Relaxed structures from a DFT study of gaseous AlH2(nPr); name: dihydrido(propyl)aluminium

They can include metastable forms and fragments. An ion may have rearranged or come apart. Learned potentials proposed many of the starting structures.

The neutral form of AlH2(nPr) (1 Al, 3 C and 9 H atoms, singlet), relaxed in ωB97X-D3(BJ):
13
pbc="F F F"
Al -1.648 -1.066 -0.217
H -2.846 -1.58 0.694
H -1.101 -2.014 -1.373
C 1.467 -0.193 0.47
C 0.621 0.754 -0.381
C -0.865 0.71 0.01
H 1.14 -1.243 0.348
H 1.385 0.057 1.541
H 2.534 -0.158 0.197
H 0.734 0.478 -1.445
H 1.022 1.779 -0.29
H -0.997 1.055 1.052
H -1.447 1.423 -0.607

The cation of AlH2(nPr) (1 Al, 3 C and 9 H atoms, charge +1, doublet), relaxed in ωB97X-D3(BJ):
13
pbc="F F F"
Al -1.016 -1.122 -0.642
H -2.091 -1.531 0.409
H -0.308 -1.525 -1.971
C 0.847 -0.431 0.892
C 0.663 0.757 -0.069
C -0.757 1.06 -0.457
H 0.74 -1.437 0.404
H 0.187 -0.383 1.772
H 1.887 -0.485 1.245
H 1.304 0.652 -0.957
H 1.006 1.672 0.463
H -1.499 1.238 0.336
H -0.963 1.535 -1.425

The anion of AlH2(nPr) (1 Al, 3 C and 9 H atoms, charge -1, doublet), relaxed in ωB97X-D3(BJ):
13
pbc="F F F"
Al -2.195 0.502 -1.052
H -3.616 0.77 -0.278
H -1.729 1.823 -1.91
C 1.752 -0.538 0.667
C 0.644 -0.212 -0.343
C -0.748 -0.015 0.264
H 1.517 -1.464 1.222
H 1.853 0.271 1.413
H 2.737 -0.675 0.183
H 0.602 -1.019 -1.098
H 0.93 0.696 -0.906
H -1.048 -0.93 0.812
H -0.7 0.791 1.026
